Relaxed surfaces of Bi2OSe2 (P4/nmm)

Miller indices refer to the conventional cell with roughly a = 4.1 Å, c = 15.0 Å. A slab's termination, or an adsorbate's site, needn't be the most stable one. Unless it was free, the lattice is the bulk crystal's, which may come from another functional.

A (001) slab (4 Bi, 2 O and 4 Se atoms), relaxed in r2SCAN+rVV10:
10
Lattice="3.9967 0 0 0 3.9967 0 0 0 25.8952" pbc="T T F"
Se 0.999 0.999 6.979
Bi 2.998 2.998 7.606
Se 2.998 2.998 10.234
Bi 0.999 0.999 11.71
O 2.998 0.999 12.948
O 0.999 2.998 12.948
Bi 2.998 2.998 14.186
Se 0.999 0.999 15.661
Bi 0.999 0.999 18.289
Se 2.998 2.998 18.916

A (001) slab (8 Bi, 4 O and 8 Se atoms), relaxed in r2SCAN+rVV10 with the first 12 atoms held:
20
Lattice="3.9967 0 0 0 3.9967 0 0 0 40.202" pbc="T T F"
O 2.998 0.999 12.948
O 0.999 2.998 12.948
Bi 2.998 2.998 14.164
Se 0.999 0.999 15.58
Bi 0.999 0.999 18.186
Se 2.998 2.998 18.665
Se 0.999 0.999 21.537
Bi 2.998 2.998 22.016
Se 2.998 2.998 24.622
Bi 0.999 0.999 26.038
O 2.998 0.999 27.254
O 0.999 2.998 27.254
Se 0.999 0.999 6.979
Bi 2.998 2.998 7.605
Se 2.998 2.998 10.231
Bi 0.999 0.999 11.707
Bi 2.998 2.998 28.495
Se 0.999 0.999 29.971
Bi 0.999 0.999 32.597
Se 2.998 2.998 33.223
